Relaxed structures from a DFT study of VI3 (R-3)

They can include metastable forms and reference structures, such as a clean host or a free molecule. Learned potentials proposed many of the starting structures, and made any amorphous part.

A crystal (VI3, net moment 4 μB), relaxed in rev-vdW-DF2:
{"group": "R-3", "cell": {"a": 6.933, "c": 19.75}, "sites": [["I", "18f", 0.0003, 0.3516, 0.9201], ["V", "6c", 0, 0, 0.3332]]}

A crystal (VI3, net moment 12 μB), relaxed in rev-vdW-DF2:
{"group": "P3_112", "cell": {"a": 6.93, "c": 19.953}, "sites": [["I", "6c", 0.2007, 0.4239, 0.9201], ["I", "6c", 0.2233, 0.0937, 0.7459], ["I", "6c", 0.5535, 0.1288, 0.921], ["V", "3a", 0.22, 0.11, 0], ["V", "3a", 0.5564, 0.1128, "2/3"]]}

A crystal (VI3, net moment 4 μB), relaxed in rev-vdW-DF2:
{"group": "P6_3/mcm", "cell": {"a": 7.031, "c": 6.521}, "sites": [["I", "6g", 0, 0.3141, 0.75], ["V", "2b", 0, 0, 0]]}
